Relaxed structures from a DFT study of the coincidence interface of Ir(111) with Ti-terminated TiN(111)

They can include metastable forms and reference structures, such as a clean host or a free molecule. Learned potentials proposed many of the starting structures, and made any amorphous part.

A slab (Ir63N39Ti52), relaxed in r2SCAN with the first 26 atoms held:
154
Lattice="10.8748 0 0 -5.4374 9.4178 0 0 0 29.2016" pbc="T T F"
N 9.212 0.457 21.979
N 1.265 1.182 21.979
N 4.192 1.906 21.979
N 7.12 2.63 21.979
N -0.827 3.355 21.979
N 2.101 4.079 21.979
N 5.029 4.804 21.979
N -2.918 5.528 21.979
N 0.01 6.253 21.979
N 2.938 6.977 21.979
N 5.865 7.702 21.979
N -2.081 8.426 21.979
N 0.846 9.15 21.979
Ti 2.938 0.699 23.201
Ti 5.865 1.423 23.201
Ti 8.793 2.147 23.201
Ti 0.846 2.872 23.201
Ti 3.774 3.596 23.201
Ti 6.702 4.321 23.201
Ti -1.245 5.045 23.201
Ti 1.683 5.77 23.201
Ti 4.611 6.494 23.201
Ti -3.336 7.219 23.201
Ti -0.408 7.943 23.201
Ti 2.519 8.668 23.201
Ti 5.447 9.392 23.201
Ir 0.213 0.701 7.169
Ir 2.938 0.699 7.166
Ir 5.657 0.701 7.17
Ir 8.373 0.699 7.179
Ir -1.134 3.048 7.194
Ir 7.008 3.05 7.194
Ir 1.576 3.053 7.17
Ir 4.302 3.057 7.169
Ir -2.499 5.416 7.194
Ir 0.22 5.405 7.179
Ir 2.939 5.407 7.178
Ir 5.658 5.409 7.179
Ir -3.858 7.76 7.17
Ir -1.139 7.756 7.169
Ir 1.577 7.761 7.178
Ir 4.297 7.763 7.178
Ir 2.95 2.262 9.332
Ir 1.59 4.614 9.344
Ir 4.314 4.623 9.34
Ir 0.211 6.962 9.34
Ir 2.938 6.977 9.343
Ir 5.658 6.992 9.344
Ir -3.86 9.345 9.332
Ir -1.152 9.324 9.332
Ir 1.565 9.325 9.344
Ir 4.288 9.346 9.34
Ir 0.226 2.273 9.352
Ir 5.656 2.26 9.352
Ir 8.369 2.272 9.357
Ir -1.14 4.615 9.357
Ir 7.022 4.626 9.357
Ir -2.507 6.982 9.352
Ir 4.297 1.449 11.541
Ir 1.608 1.501 11.541
Ir 9.736 1.5 11.544
Ir 2.985 3.833 11.533
Ir 5.67 3.828 11.544
Ir -1.156 6.185 11.544
Ir 1.592 6.186 11.533
Ir 4.296 6.208 11.533
Ir 0.191 8.509 11.533
Ir 2.925 8.538 11.533
Ir -2.53 8.564 11.541
Ir 5.637 8.59 11.533
Ir 7.011 1.449 11.553
Ir 8.375 3.838 11.559
Ir 0.251 3.851 11.553
Ir 6.989 6.214 11.553
Ir 0.261 0.791 13.747
Ir 4.356 2.97 13.747
Ir -1.241 7.753 13.747
Ir 5.616 0.619 13.753
Ir 8.376 0.712 13.818
Ir 7.035 3.011 13.843
Ir -1.114 3.09 13.843
Ir 1.668 3.058 13.753
Ir -2.545 5.412 13.843
Ir 0.206 5.401 13.818
Ir 3.001 5.395 13.821
Ir 5.668 5.4 13.818
Ir 1.536 7.713 13.821
Ir -3.908 7.837 13.753
Ir 4.276 7.823 13.821
Ti 2.938 0.699 15.737
Ti 5.879 1.514 15.988
Ti 8.778 2.149 15.997
Ti 0.761 2.838 15.988
Ti 3.67 3.643 15.969
Ti 6.71 4.333 15.997
Ti -1.239 5.032 15.997
Ti 1.663 5.8 15.98
Ti 4.594 6.461 15.98
Ti -3.264 7.162 15.988
Ti -0.316 8.009 15.969
Ti 2.556 8.67 15.98
Ti 5.458 9.279 15.969
N 4.602 0.256 17.072
N 7.525 0.945 17.147
N -0.429 1.602 17.13
N 2.489 2.361 17.072
N 5.404 3.162 17.13
N 8.375 3.838 17.146
N 0.431 4.548 17.147
N 6.295 6.021 17.147
N -1.599 6.749 17.13
N -3.715 8.897 17.072
N 3.337 5.301 17.173
N 1.287 7.47 17.173
N 4.19 8.161 17.173
Ti 9.205 0.447 18.334
Ti 1.276 1.155 18.282
Ti 4.164 1.909 18.282
Ti 7.113 2.641 18.347
Ti -0.833 3.343 18.347
Ti 2.085 4.076 18.323
Ti 5.024 4.815 18.334
Ti -2.905 5.529 18.347
Ti 0.022 6.252 18.334
Ti 2.938 6.977 18.33
Ti 5.876 7.689 18.323
Ti -2.065 8.449 18.282
Ti 0.852 9.166 18.323
N 2.938 0.699 19.544
N 5.852 1.429 19.565
N 8.789 2.144 19.578
N 0.848 2.857 19.565
N 3.768 3.591 19.567
N 6.701 4.326 19.578
N -1.24 5.044 19.578
N 1.682 5.762 19.581
N 4.617 6.497 19.581
N -3.324 7.227 19.565
N -0.41 7.951 19.567
N 2.513 8.672 19.581
N -5.419 9.389 19.567
Ti 4.611 0.219 20.818
Ti 7.539 0.942 20.833
Ti -0.404 1.661 20.826
Ti 2.516 2.387 20.818
Ti 5.442 3.111 20.826
Ti 8.375 3.838 20.831
Ti 0.426 4.562 20.833
Ti 3.353 5.284 20.831
Ti 6.285 6.01 20.833
Ti -1.662 6.742 20.826
Ti 1.264 7.463 20.831
Ti 4.196 8.184 20.831
Ti -3.751 8.907 20.818

A slab (Ir64N39Ti52), relaxed in r2SCAN with the first 26 atoms held:
155
Lattice="10.8748 0 0 -5.4374 9.4178 0 0 0 29.2016" pbc="T T F"
N 9.2 0.482 21.979
N 1.253 1.206 21.979
N 4.181 1.931 21.979
N 7.109 2.655 21.979
N -0.838 3.379 21.979
N 2.089 4.104 21.979
N 5.017 4.828 21.979
N -2.93 5.553 21.979
N -0.002 6.277 21.979
N 2.926 7.002 21.979
N 5.854 7.726 21.979
N -2.093 8.451 21.979
N 0.835 9.175 21.979
Ti 2.926 0.723 23.201
Ti 5.854 1.448 23.201
Ti 8.782 2.172 23.201
Ti 0.835 2.897 23.201
Ti 3.762 3.621 23.201
Ti 6.69 4.345 23.201
Ti -1.257 5.07 23.201
Ti 1.671 5.794 23.201
Ti 4.599 6.519 23.201
Ti -3.348 7.243 23.201
Ti -0.42 7.968 23.201
Ti 2.508 8.692 23.201
Ti 5.436 9.417 23.201
Ir 1.354 0.779 7.133
Ir 4.075 0.781 7.137
Ir 6.8 0.787 7.136
Ir 9.519 0.782 7.133
Ir 0.001 3.131 7.127
Ir 2.717 3.132 7.136
Ir 5.436 3.138 7.143
Ir 8.157 3.139 7.137
Ir -1.365 5.492 7.124
Ir 1.36 5.49 7.124
Ir 4.074 5.494 7.137
Ir 6.79 5.495 7.136
Ir -2.728 7.848 7.127
Ir -0.001 7.85 7.124
Ir 2.722 7.853 7.127
Ir 5.434 7.852 7.133
Ir 5.454 0.001 9.293
Ir 8.173 0.003 9.305
Ir 1.352 2.335 9.305
Ir 4.079 2.343 9.306
Ir 6.803 2.361 9.306
Ir 9.514 2.354 9.308
Ir -0.01 4.7 9.28
Ir 2.71 4.69 9.293
Ir 5.425 4.711 9.306
Ir 8.143 4.723 9.293
Ir -1.364 7.073 9.28
Ir 1.368 7.059 9.28
Ir 4.075 7.063 9.308
Ir 6.782 7.076 9.305
Ir -2.721 9.416 9.308
Ir 5.436 9.417 9.323
Ir -0.002 6.277 11.44
Ir -0.023 1.568 11.522
Ir 2.733 1.567 11.514
Ir 5.459 1.577 11.499
Ir 8.147 1.583 11.514
Ir -1.4 3.947 11.482
Ir 1.337 3.888 11.478
Ir 4.072 3.898 11.499
Ir 6.775 3.938 11.499
Ir 2.716 6.231 11.482
Ir -2.741 6.312 11.478
Ir 5.426 6.263 11.514
Ir 1.398 8.631 11.478
Ir 4.087 8.613 11.522
Ir -4.07 8.65 11.522
Ir -1.321 8.654 11.482
Ir 1.298 5.446 13.651
Ir -1.372 5.567 13.651
Ir 0.068 7.819 13.651
Ir 9.514 0.749 13.826
Ir 1.327 0.801 13.826
Ir 4.147 0.768 13.779
Ir 6.854 0.763 13.78
Ir -0.09 3.146 13.768
Ir 2.669 3.097 13.78
Ir 5.436 3.138 13.817
Ir 8.132 3.207 13.779
Ir 4.028 5.439 13.779
Ir 6.783 5.554 13.78
Ir 2.754 7.766 13.768
Ir -2.669 7.919 13.768
Ir 5.465 7.864 13.826
Ti 2.88 0.732 15.965
Ti 5.805 1.476 15.97
Ti 8.797 2.127 15.965
Ti 0.9 2.889 15.975
Ti 3.812 3.648 15.97
Ti 6.69 4.289 15.97
Ti -1.232 4.943 15.977
Ti 1.769 5.879 15.977
Ti 4.63 6.555 15.965
Ti -3.387 7.191 15.975
Ti -0.542 8.01 15.977
Ti 2.482 8.752 15.975
Ti 5.436 9.417 15.988
N 4.574 0.253 17.145
N -0.39 1.695 17.129
N 8.365 3.835 17.145
N 0.469 4.603 17.094
N 3.367 5.327 17.145
N -1.688 6.707 17.094
N 1.213 7.522 17.094
N 4.161 8.232 17.129
N -3.776 8.905 17.129
N 7.507 0.993 17.153
N 2.542 2.417 17.153
N 5.436 3.138 17.174
N 6.257 6.004 17.153
Ti 9.201 0.495 18.339
Ti 1.264 1.199 18.339
Ti 4.183 1.924 18.325
Ti 7.113 2.66 18.325
Ti -0.819 3.372 18.325
Ti 2.104 4.114 18.318
Ti 5.01 4.83 18.325
Ti -2.928 5.535 18.318
Ti -0.002 6.277 18.29
Ti 2.923 7.023 18.325
Ti 5.842 7.72 18.339
Ti -2.11 8.437 18.325
Ti 0.819 9.183 18.318
N 2.926 0.716 19.575
N 5.853 1.447 19.58
N 8.788 2.175 19.575
N 0.842 2.898 19.57
N 3.762 3.622 19.58
N 6.692 4.345 19.58
N -1.251 5.069 19.562
N 1.669 5.8 19.562
N 4.593 6.522 19.575
N -3.35 7.236 19.57
N -0.424 7.963 19.562
N 2.503 8.698 19.57
N 5.436 9.417 19.572
Ti 4.595 0.239 20.83
Ti 7.524 0.962 20.828
Ti -0.419 1.69 20.83
Ti 2.507 2.417 20.828
Ti 5.436 3.138 20.832
Ti 8.366 3.86 20.83
Ti 0.419 4.59 20.823
Ti 3.345 5.315 20.83
Ti 6.275 6.035 20.828
Ti -1.673 6.757 20.823
Ti 1.249 7.485 20.823
Ti 4.179 8.21 20.83
Ti -3.766 8.932 20.83

A slab (Ir64N39Ti52), relaxed in r2SCAN with the first 26 atoms held:
155
Lattice="10.8748 0 0 -5.4374 9.4178 0 0 0 29.2016" pbc="T T F"
N 4.601 0.236 21.979
N 7.529 0.961 21.979
N -0.418 1.685 21.979
N 2.509 2.41 21.979
N 5.437 3.134 21.979
N 8.365 3.858 21.979
N 0.418 4.583 21.979
N 3.346 5.307 21.979
N 6.274 6.032 21.979
N -1.673 6.756 21.979
N 1.255 7.481 21.979
N 4.183 8.205 21.979
N -3.764 8.93 21.979
Ti 2.928 0.719 23.201
Ti 5.856 1.444 23.201
Ti 8.783 2.168 23.201
Ti 0.836 2.893 23.201
Ti 3.764 3.617 23.201
Ti 6.692 4.341 23.201
Ti -1.255 5.066 23.201
Ti 1.673 5.79 23.201
Ti 4.601 6.515 23.201
Ti -3.346 7.239 23.201
Ti -0.418 7.964 23.201
Ti 2.509 8.688 23.201
Ti 5.437 9.413 23.201
Ir 1.154 1.628 7.127
Ir 3.864 1.627 7.127
Ir 6.586 1.627 7.127
Ir 9.31 1.631 7.126
Ir -0.204 3.98 7.136
Ir 2.51 3.974 7.127
Ir 5.227 3.974 7.136
Ir 7.949 3.981 7.139
Ir -1.571 6.335 7.139
Ir 1.149 6.331 7.127
Ir 3.872 6.327 7.126
Ir 6.588 6.331 7.139
Ir -2.931 8.692 7.136
Ir -0.216 8.689 7.126
Ir 2.509 8.688 7.12
Ir 5.231 8.689 7.127
Ir -0.196 0.844 9.291
Ir 2.502 0.845 9.312
Ir 5.218 0.849 9.291
Ir 7.957 0.846 9.277
Ir -1.55 3.203 9.301
Ir 1.158 3.198 9.312
Ir 3.868 3.186 9.312
Ir 6.596 3.19 9.303
Ir -2.928 5.549 9.313
Ir 2.507 5.536 9.291
Ir 5.226 5.529 9.301
Ir -0.21 5.559 9.303
Ir -4.295 7.898 9.303
Ir -1.585 7.915 9.301
Ir 1.14 7.909 9.277
Ir 3.869 7.891 9.277
Ir 9.323 0.041 11.446
Ir 6.591 0.076 11.446
Ir 2.489 7.111 11.446
Ir 1.14 0.025 11.514
Ir 3.854 0.066 11.508
Ir -0.192 2.417 11.508
Ir 2.509 2.41 11.521
Ir 5.259 2.416 11.514
Ir 7.991 2.421 11.482
Ir 3.867 4.746 11.508
Ir -1.568 4.784 11.508
Ir 1.129 4.787 11.514
Ir 6.604 4.753 11.508
Ir -2.946 7.109 11.508
Ir 5.216 7.075 11.482
Ir -0.241 7.151 11.482
Ir 2.509 8.688 13.59
Ir 6.679 1.614 13.73
Ir 9.381 1.573 13.72
Ir 3.786 6.295 13.72
Ir 1.113 6.418 13.73
Ir 5.173 8.614 13.73
Ir -0.202 8.779 13.72
Ir 1.182 1.598 13.806
Ir 3.876 1.665 13.806
Ir 5.231 3.941 13.799
Ir -0.177 4.001 13.799
Ir 2.47 3.965 13.806
Ir 8.008 3.969 13.813
Ir 6.548 6.286 13.813
Ir -1.59 6.392 13.813
Ir -2.963 8.705 13.799
Ti 0.023 0.091 15.97
Ti 2.895 0.715 15.981
Ti 5.76 1.415 15.97
Ti 8.724 2.238 15.972
Ti 0.849 2.924 15.981
Ti 3.785 3.591 15.981
Ti 6.688 4.357 15.963
Ti -1.266 5.054 15.963
Ti 1.745 5.722 15.97
Ti 4.691 6.531 15.972
Ti -3.331 7.235 15.963
Ti -0.449 7.878 15.972
Ti 2.509 8.688 15.992
N 9.188 0.501 17.1
N 7.055 2.649 17.123
N -0.851 3.369 17.139
N 5.02 4.84 17.139
N -2.928 5.549 17.125
N 0.029 6.226 17.123
N 2.955 6.998 17.1
N 5.882 7.771 17.123
N -2.078 8.438 17.139
N 0.823 9.148 17.1
N 1.266 1.226 17.174
N 4.157 1.924 17.174
N 2.106 4.079 17.174
Ti 4.605 0.22 18.318
Ti 7.511 0.963 18.31
Ti -0.434 1.69 18.318
Ti 2.509 2.41 18.334
Ti 5.426 3.142 18.33
Ti 8.351 3.863 18.336
Ti 0.417 4.569 18.33
Ti 3.358 5.319 18.318
Ti 6.285 6.042 18.336
Ti -1.67 6.742 18.336
Ti 1.262 7.464 18.31
Ti 4.194 8.22 18.31
Ti -3.752 8.936 18.33
N 2.931 0.716 19.582
N 5.854 1.441 19.57
N 8.774 2.166 19.567
N 0.832 2.891 19.582
N 3.765 3.622 19.582
N 6.688 4.345 19.573
N -1.256 5.061 19.573
N 1.676 5.79 19.57
N 4.604 6.524 19.567
N -3.341 7.241 19.573
N -0.412 7.957 19.567
N 2.509 8.688 19.556
N 5.436 9.415 19.57
Ti 9.199 0.479 20.824
Ti 1.251 1.203 20.831
Ti 4.183 1.923 20.831
Ti 7.109 2.648 20.826
Ti -0.838 3.376 20.83
Ti 2.094 4.102 20.831
Ti 5.02 4.825 20.83
Ti -2.928 5.549 20.831
Ti 0.003 6.274 20.826
Ti 2.93 7 20.824
Ti 5.854 7.725 20.826
Ti -2.091 8.445 20.83
Ti 0.837 9.168 20.824

A slab (Ir65N39Ti52), relaxed in r2SCAN with the first 26 atoms held:
156
Lattice="10.8748 0 0 -5.4374 9.4178 0 0 0 29.2016" pbc="T T F"
N 4.609 0.247 21.979
N 7.537 0.971 21.979
N -0.41 1.696 21.979
N 2.518 2.42 21.979
N 5.446 3.144 21.979
N 8.374 3.869 21.979
N 0.427 4.593 21.979
N 3.354 5.318 21.979
N 6.282 6.042 21.979
N -1.665 6.767 21.979
N 1.263 7.491 21.979
N 4.191 8.216 21.979
N -3.756 8.94 21.979
Ti 0.008 0.005 23.201
Ti 2.936 0.73 23.201
Ti 5.864 1.454 23.201
Ti 8.792 2.179 23.201
Ti 0.845 2.903 23.201
Ti 3.773 3.627 23.201
Ti 6.7 4.352 23.201
Ti -1.247 5.076 23.201
Ti 1.681 5.801 23.201
Ti 4.609 6.525 23.201
Ti -3.338 7.25 23.201
Ti -0.41 7.974 23.201
Ti 2.518 8.699 23.201
Ir 1.362 0.783 7.002
Ir 4.084 0.794 7.03
Ir 6.81 0.799 7.034
Ir 9.533 0.789 7.002
Ir 0.008 3.136 7.013
Ir 2.733 3.135 7.034
Ir 5.446 3.144 7.048
Ir 8.162 3.14 7.03
Ir -1.356 5.498 7.016
Ir 1.371 5.495 7.016
Ir 4.091 5.499 7.03
Ir 6.794 5.499 7.034
Ir -2.718 7.858 7.013
Ir 0.01 7.858 7.016
Ir 2.735 7.858 7.013
Ir 5.442 7.862 7.002
Ir 0.008 0.005 9.19
Ir 2.719 0.015 9.19
Ir 5.463 0.018 9.188
Ir 8.185 0.015 9.187
Ir -1.355 2.348 9.19
Ir 1.366 2.337 9.187
Ir 4.09 2.353 9.222
Ir 6.809 2.367 9.222
Ir 0.002 4.69 9.158
Ir 2.73 4.693 9.188
Ir 5.437 4.714 9.222
Ir 8.144 4.722 9.188
Ir -4.088 7.081 9.187
Ir -1.369 7.086 9.158
Ir 1.391 7.075 9.158
Ir 4.098 7.071 9.19
Ir 0.008 6.284 11.253
Ir -0.006 1.57 11.41
Ir 2.735 1.574 11.423
Ir 5.465 1.584 11.426
Ir 8.161 1.582 11.423
Ir -1.379 3.926 11.351
Ir 1.354 3.893 11.371
Ir 4.085 3.909 11.426
Ir 6.788 3.941 11.426
Ir -2.735 6.314 11.371
Ir 2.744 6.261 11.351
Ir 5.441 6.277 11.423
Ir 1.406 8.645 11.371
Ir 4.098 8.628 11.41
Ir -4.067 8.653 11.41
Ir -1.34 8.664 11.351
Ir -1.378 5.517 13.436
Ir 1.365 5.466 13.436
Ir 0.038 7.868 13.436
Ir -0.046 3.142 13.633
Ir 2.756 7.807 13.633
Ir -2.685 7.902 13.633
Ir 1.334 0.797 13.741
Ir 4.149 0.783 13.712
Ir 9.534 0.757 13.741
Ir 8.139 3.202 13.712
Ir 4.049 5.448 13.712
Ir 5.469 7.879 13.741
Ir 6.858 0.761 13.783
Ir 2.676 3.113 13.783
Ir 5.446 3.144 13.757
Ir 6.804 5.559 13.783
Ir 0.008 6.284 15.441
Ti -1.645 4.644 15.783
Ti 2.255 5.672 15.783
Ti -0.585 8.535 15.783
Ti 0.008 0.005 15.947
Ti 2.845 0.832 15.922
Ti 8.749 2.048 15.922
Ti 0.887 2.89 15.943
Ti 4.744 6.553 15.922
Ti -3.37 7.22 15.943
Ti 2.508 8.741 15.943
Ti 5.836 1.557 15.966
Ti 3.876 3.6 15.966
Ti 6.625 4.276 15.966
N 9.211 0.451 17.148
N 1.23 1.23 17.148
N 4.166 1.954 17.145
N 7.116 2.632 17.145
N -0.844 3.32 17.107
N 2.139 4.113 17.118
N 5.055 4.847 17.145
N -2.937 5.524 17.118
N 3.001 7.028 17.107
N 5.896 7.752 17.148
N -2.133 8.504 17.107
N 0.822 9.214 17.118
N 0.008 6.284 17.419
Ti 4.588 0.272 18.343
Ti 7.523 0.969 18.323
Ti -0.426 1.672 18.307
Ti 2.524 2.433 18.323
Ti 8.362 3.838 18.343
Ti 0.426 4.571 18.297
Ti 3.387 5.324 18.343
Ti 6.291 6.031 18.323
Ti -1.684 6.778 18.297
Ti 1.283 7.502 18.297
Ti 4.219 8.214 18.307
Ti -3.769 8.966 18.307
Ti 5.446 3.144 18.36
N 0.008 0.005 19.58
N 2.929 0.733 19.579
N 5.862 1.454 19.578
N 8.792 2.171 19.579
N 0.839 2.907 19.567
N 3.774 3.629 19.578
N 6.701 4.35 19.578
N -1.258 5.063 19.559
N 1.698 5.798 19.559
N 4.616 6.529 19.579
N -3.332 7.253 19.567
N -0.416 7.99 19.559
N 2.518 8.692 19.567
Ti 9.207 0.486 20.826
Ti 1.263 1.216 20.826
Ti 4.189 1.937 20.829
Ti 7.12 2.66 20.829
Ti -0.825 3.383 20.831
Ti 2.102 4.114 20.827
Ti 5.029 4.837 20.829
Ti -2.917 5.555 20.827
Ti 0.008 6.284 20.802
Ti 2.937 7.012 20.831
Ti 5.867 7.731 20.826
Ti -2.087 8.456 20.831
Ti 0.84 9.182 20.827

A slab (Ir64N39Ti52), relaxed in r2SCAN with the first 26 atoms held:
155
Lattice="10.8748 0 0 -5.4374 9.4178 0 0 0 29.2016" pbc="T T F"
N 9.211 0.452 21.979
N 1.264 1.177 21.979
N 4.192 1.901 21.979
N 7.12 2.626 21.979
N -0.827 3.35 21.979
N 2.101 4.075 21.979
N 5.028 4.799 21.979
N -2.918 5.524 21.979
N 0.009 6.248 21.979
N 2.937 6.973 21.979
N 5.865 7.697 21.979
N -2.082 8.421 21.979
N 0.846 9.146 21.979
Ti 2.937 0.694 23.201
Ti 5.865 1.418 23.201
Ti 8.793 2.143 23.201
Ti 0.846 2.867 23.201
Ti 3.774 3.592 23.201
Ti 6.702 4.316 23.201
Ti -1.245 5.041 23.201
Ti 1.682 5.765 23.201
Ti 4.61 6.49 23.201
Ti -3.337 7.214 23.201
Ti -0.409 7.938 23.201
Ti 2.519 8.663 23.201
Ti 5.447 9.387 23.201
Ir 1.264 1.177 7.132
Ir 3.978 1.177 7.133
Ir 6.704 1.179 7.131
Ir 9.426 1.181 7.133
Ir -0.093 3.528 7.133
Ir 2.624 3.524 7.133
Ir 5.342 3.526 7.142
Ir 8.066 3.534 7.142
Ir -1.458 5.887 7.131
Ir 1.264 5.882 7.124
Ir 3.983 5.882 7.131
Ir 6.697 5.889 7.142
Ir -2.821 8.243 7.133
Ir -0.099 8.242 7.124
Ir 2.627 8.242 7.124
Ir 5.344 8.244 7.133
Ir -0.087 0.393 9.315
Ir 2.619 0.399 9.315
Ir 5.351 0.397 9.292
Ir 8.083 0.394 9.288
Ir 1.261 2.739 9.315
Ir 3.982 2.734 9.311
Ir 6.714 2.746 9.304
Ir -1.443 2.752 9.311
Ir -2.82 5.112 9.304
Ir -0.103 5.106 9.292
Ir 2.614 5.081 9.288
Ir 5.336 5.09 9.304
Ir 3.983 7.446 9.292
Ir -4.184 7.463 9.311
Ir -1.468 7.474 9.288
Ir 1.264 7.456 9.277
Ir -0.104 1.958 11.526
Ir 2.624 1.971 11.526
Ir 5.378 1.97 11.502
Ir 8.084 1.975 11.497
Ir -1.48 4.343 11.502
Ir 1.226 4.312 11.494
Ir 3.983 4.29 11.497
Ir 6.702 4.316 11.502
Ir 2.611 6.628 11.459
Ir 5.331 6.635 11.502
Ir -2.837 6.684 11.497
Ir -0.126 6.703 11.459
Ir -4.165 9.02 11.526
Ir 1.308 9.036 11.459
Ir 4.006 8.994 11.494
Ir -1.439 9.061 11.494
Ir 6.795 1.153 13.739
Ir 3.916 5.817 13.739
Ir 1.183 5.901 13.668
Ir -1.481 5.978 13.739
Ir 2.651 8.163 13.668
Ir -0.042 8.303 13.668
Ir 9.458 1.105 13.791
Ir 4.004 1.213 13.792
Ir -0.137 3.532 13.792
Ir 2.542 3.535 13.791
Ir 5.369 3.496 13.805
Ir 8.078 3.572 13.805
Ir 6.658 5.88 13.805
Ir 5.363 8.204 13.792
Ir -2.77 8.309 13.791
Ir 1.264 1.177 13.86
Ti 0.009 0.013 15.987
Ti 2.9 0.672 15.987
Ti 5.772 1.454 15.965
Ti 8.762 2.16 15.957
Ti 0.884 2.846 15.987
Ti 3.804 3.61 15.957
Ti 6.702 4.316 15.973
Ti -1.23 4.943 15.965
Ti 1.785 5.751 15.983
Ti 4.687 6.552 15.965
Ti -3.336 7.179 15.957
Ti -0.473 7.856 15.983
Ti 2.48 8.759 15.983
N 4.59 0.17 17.112
N 7.499 0.978 17.143
N -0.416 1.688 17.135
N 2.547 2.376 17.135
N 0.473 4.561 17.112
N 3.412 5.295 17.143
N -1.681 6.676 17.143
N 1.264 7.456 17.079
N 4.167 8.217 17.112
N -3.776 8.884 17.135
N 5.449 3.115 17.163
N 8.369 3.832 17.163
N 6.287 6.002 17.163
Ti 9.204 0.476 18.33
Ti 1.264 1.177 18.345
Ti 4.189 1.889 18.331
Ti 7.117 2.628 18.323
Ti -0.815 3.354 18.331
Ti 2.125 4.069 18.33
Ti 5.032 4.801 18.323
Ti -2.919 5.52 18.323
Ti 0.022 6.232 18.307
Ti 2.945 6.991 18.307
Ti 5.856 7.705 18.331
Ti -2.099 8.403 18.33
Ti 0.826 9.143 18.307
N 2.936 0.687 19.572
N 5.862 1.413 19.573
N 8.793 2.148 19.577
N 0.852 2.87 19.572
N 3.779 3.589 19.577
N 6.702 4.316 19.582
N -1.239 5.041 19.573
N 1.688 5.767 19.563
N 4.607 6.495 19.573
N -3.342 7.211 19.577
N -0.41 7.932 19.563
N 2.514 8.667 19.563
N 5.441 9.392 19.572
Ti 4.609 0.208 20.828
Ti 7.533 0.934 20.826
Ti -0.41 1.66 20.829
Ti 2.519 2.385 20.829
Ti 5.445 3.109 20.831
Ti 8.375 3.831 20.831
Ti 0.431 4.558 20.828
Ti 3.357 5.287 20.826
Ti 6.285 6.008 20.831
Ti -1.66 6.727 20.826
Ti 1.264 7.456 20.822
Ti 4.19 8.182 20.828
Ti -3.754 8.904 20.829
